Relaxed crystal structures

K2Cu(SO4)2·6H2O (P21/c), relaxed in r2SCAN+U+rVV10:
{"group": "P2_1/c", "cell": {"a": 6.105, "b": 11.882, "c": 8.915, "beta": 104.37}, "sites": [["K", "4e", 0.3461, 0.1586, 0.6278], ["Cu", "2a", 0, 0, 0], ["H", "4e", 0.0004, 0.1963, 0.8421], ["H", "4e", 0.0733, 0.6024, 0.7833], ["H", "4e", 0.0882, 0.123, 0.2492], ["H", "4e", 0.318, 0.0869, 0.211], ["H", "4e", 0.3198, 0.6432, 0.5318], ["H", "4e", 0.3291, 0.5563, 0.399], ["S", "4e", 0.2795, 0.6309, 0.0939], ["O", "4e", 0.041, 0.1212, 0.8125], ["O", "4e", 0.0513, 0.665, 0.1083], ["O", "4e", 0.1639, 0.1146, 0.1647], ["O", "4e", 0.2623, 0.5663, 0.9504], ["O", "4e", 0.2908, 0.5636, 0.5], ["O", "4e", 0.3914, 0.5593, 0.2282], ["O", "4e", 0.4215, 0.7327, 0.0946]]}

Rb2Cu(SO4)2·6H2O (P21/c), relaxed in r2SCAN+U+rVV10:
{"group": "P2_1/c", "cell": {"a": 6.17, "b": 12.162, "c": 9.118, "beta": 105.52}, "sites": [["Rb", "4e", 0.3542, 0.1536, 0.6255], ["Cu", "2a", 0, 0, 0], ["H", "4e", 0.0052, 0.6925, 0.6649], ["H", "4e", 0.0849, 0.1244, 0.2382], ["H", "4e", 0.0722, 0.6001, 0.7881], ["H", "4e", 0.3115, 0.6414, 0.5316], ["H", "4e", 0.3165, 0.0916, 0.2033], ["H", "4e", 0.3288, 0.5573, 0.404], ["S", "4e", 0.2711, 0.6351, 0.1045], ["O", "4e", 0.0315, 0.1173, 0.8113], ["O", "4e", 0.0509, 0.6687, 0.1274], ["O", "4e", 0.1593, 0.1139, 0.1564], ["O", "4e", 0.2386, 0.5669, 0.9667], ["O", "4e", 0.2904, 0.563, 0.5022], ["O", "4e", 0.3983, 0.5697, 0.2383], ["O", "4e", 0.4049, 0.7344, 0.0923]]}

Rb2Zn(SO4)2·6H2O (P21/c), relaxed in r2SCAN+U+rVV10:
{"group": "P2_1/c", "cell": {"a": 6.178, "b": 12.275, "c": 9.043, "beta": 106.26}, "sites": [["Rb", "4e", 0.3556, 0.1527, 0.6386], ["Zn", "2a", 0, 0, 0], ["H", "4e", 0.0062, 0.6882, 0.6472], ["H", "4e", 0.0883, 0.1264, 0.2495], ["H", "4e", 0.0691, 0.5971, 0.775], ["H", "4e", 0.3222, 0.645, 0.526], ["H", "4e", 0.3198, 0.0934, 0.2168], ["H", "4e", 0.3439, 0.5572, 0.4072], ["S", "4e", 0.2672, 0.6348, 0.0929], ["O", "4e", 0.0296, 0.1133, 0.8292], ["O", "4e", 0.0519, 0.6747, 0.1163], ["O", "4e", 0.1623, 0.1148, 0.1679], ["O", "4e", 0.2236, 0.5655, 0.9541], ["O", "4e", 0.3049, 0.5663, 0.5045], ["O", "4e", 0.392, 0.5695, 0.2284], ["O", "4e", 0.4095, 0.7292, 0.0778]]}

K2Zn(SO4)2·6H2O (P21/c), relaxed in r2SCAN+U+rVV10:
{"group": "P2_1/c", "cell": {"a": 6.083, "b": 12.015, "c": 8.879, "beta": 104.73}, "sites": [["K", "4e", 0.3489, 0.159, 0.6393], ["Zn", "2a", 0, 0, 0], ["H", "4e", -0.0012, 0.6922, 0.6421], ["H", "4e", 0.0918, 0.1242, 0.2574], ["H", "4e", 0.0698, 0.6003, 0.7716], ["H", "4e", 0.3319, 0.6474, 0.5282], ["H", "4e", 0.3218, 0.0871, 0.2213], ["H", "4e", 0.3442, 0.5575, 0.4027], ["S", "4e", 0.2753, 0.6304, 0.0847], ["O", "4e", 0.0403, 0.1173, 0.8288], ["O", "4e", 0.0498, 0.6701, 0.0992], ["O", "4e", 0.1675, 0.1143, 0.1732], ["O", "4e", 0.25, 0.5664, 0.9394], ["O", "4e", 0.3056, 0.5678, 0.5027], ["O", "4e", 0.3818, 0.5579, 0.2188], ["O", "4e", 0.4273, 0.7274, 0.0855]]}

Cs2Cu(SO4)2·6H2O (P21/c), relaxed in r2SCAN+U+rVV10:
{"group": "P2_1/c", "cell": {"a": 6.227, "b": 12.605, "c": 9.348, "beta": 106.57}, "sites": [["Cs", "4e", 0.3638, 0.1464, 0.6214], ["Cu", "2a", 0, 0, 0], ["H", "4e", 0.0092, 0.686, 0.6716], ["H", "4e", 0.0707, 0.598, 0.7937], ["H", "4e", 0.0831, 0.1282, 0.2223], ["H", "4e", 0.3017, 0.6383, 0.5317], ["H", "4e", 0.3165, 0.0971, 0.1929], ["H", "4e", 0.3272, 0.5598, 0.4076], ["S", "4e", 0.2565, 0.6433, 0.1167], ["O", "4e", 0.017, 0.1113, 0.8096], ["O", "4e", 0.0475, 0.6762, 0.1515], ["O", "4e", 0.1571, 0.1132, 0.1444], ["O", "4e", 0.2045, 0.5753, 0.9829], ["O", "4e", 0.2898, 0.5626, 0.5032], ["O", "4e", 0.3809, 0.7388, 0.0931], ["O", "4e", 0.3999, 0.5824, 0.2457]]}

K2Cu(SeO4)2·6H2O (P21/c), relaxed in r2SCAN+U+rVV10:
{"group": "P2_1/c", "cell": {"a": 6.235, "b": 12.104, "c": 9.034, "beta": 103.42}, "sites": [["K", "4e", 0.3465, 0.1624, 0.6442], ["Cu", "2a", 0, 0, 0], ["H", "4e", 0.0089, 0.1876, 0.8629], ["H", "4e", 0.0739, 0.5965, 0.7634], ["H", "4e", 0.1081, 0.1294, 0.2612], ["H", "4e", 0.3221, 0.0891, 0.2152], ["H", "4e", 0.32, 0.5525, 0.3956], ["H", "4e", 0.3214, 0.6371, 0.5281], ["Se", "4e", 0.2703, 0.6336, 0.0799], ["O", "4e", 0.0232, 0.6761, 0.0923], ["O", "4e", 0.0379, 0.112, 0.8319], ["O", "4e", 0.1766, 0.1217, 0.1746], ["O", "4e", 0.2559, 0.5631, 0.9228], ["O", "4e", 0.2858, 0.5595, 0.4967], ["O", "4e", 0.3818, 0.5546, 0.2262], ["O", "4e", 0.4323, 0.7418, 0.0814]]}

Na2Cu(SO4)2·6H2O (P21/c), relaxed in r2SCAN+U+rVV10:
{"group": "P2_1/c", "cell": {"a": 5.774, "b": 12.045, "c": 8.66, "beta": 105.35}, "sites": [["Na", "4e", 0.3499, 0.1458, 0.6635], ["Cu", "2a", 0, 0, 0], ["H", "4e", 0.0551, 0.2076, 0.8718], ["H", "4e", 0.0687, 0.6286, 0.7665], ["H", "4e", 0.1028, 0.1085, 0.2708], ["H", "4e", 0.3381, 0.0732, 0.2247], ["H", "4e", 0.3234, 0.6475, 0.5388], ["H", "4e", 0.3367, 0.5633, 0.3962], ["S", "4e", 0.2618, 0.6368, 0.0828], ["O", "4e", 0.0756, 0.1362, 0.8238], ["O", "4e", -0.0014, 0.6507, 0.0621], ["O", "4e", 0.1722, 0.0991, 0.1795], ["O", "4e", 0.3087, 0.6079, 0.9289], ["O", "4e", 0.3045, 0.5692, 0.5021], ["O", "4e", 0.3534, 0.5475, 0.2022], ["O", "4e", 0.3877, 0.7412, 0.1458]]}

Cs2Mg(SO4)2·6H2O (P21/c), relaxed in r2SCAN+U+rVV10:
{"group": "P2_1/c", "cell": {"a": 6.302, "b": 12.684, "c": 9.223, "beta": 107.41}, "sites": [["Cs", "4e", 0.3584, 0.1462, 0.6361], ["Mg", "2a", 0, 0, 0], ["H", "4e", 0.0166, 0.6841, 0.6505], ["H", "4e", 0.0732, 0.596, 0.7754], ["H", "4e", 0.0844, 0.1289, 0.2394], ["H", "4e", 0.3129, 0.6399, 0.521], ["H", "4e", 0.3175, 0.099, 0.2144], ["H", "4e", 0.3427, 0.5581, 0.4049], ["S", "4e", 0.258, 0.6435, 0.1], ["O", "4e", 0.0066, 0.109, 0.8322], ["O", "4e", 0.0562, 0.6817, 0.1363], ["O", "4e", 0.1578, 0.1096, 0.1634], ["O", "4e", 0.195, 0.5743, 0.9652], ["O", "4e", 0.297, 0.5642, 0.4971], ["O", "4e", 0.3874, 0.7349, 0.0731], ["O", "4e", 0.3996, 0.5826, 0.2315]]}
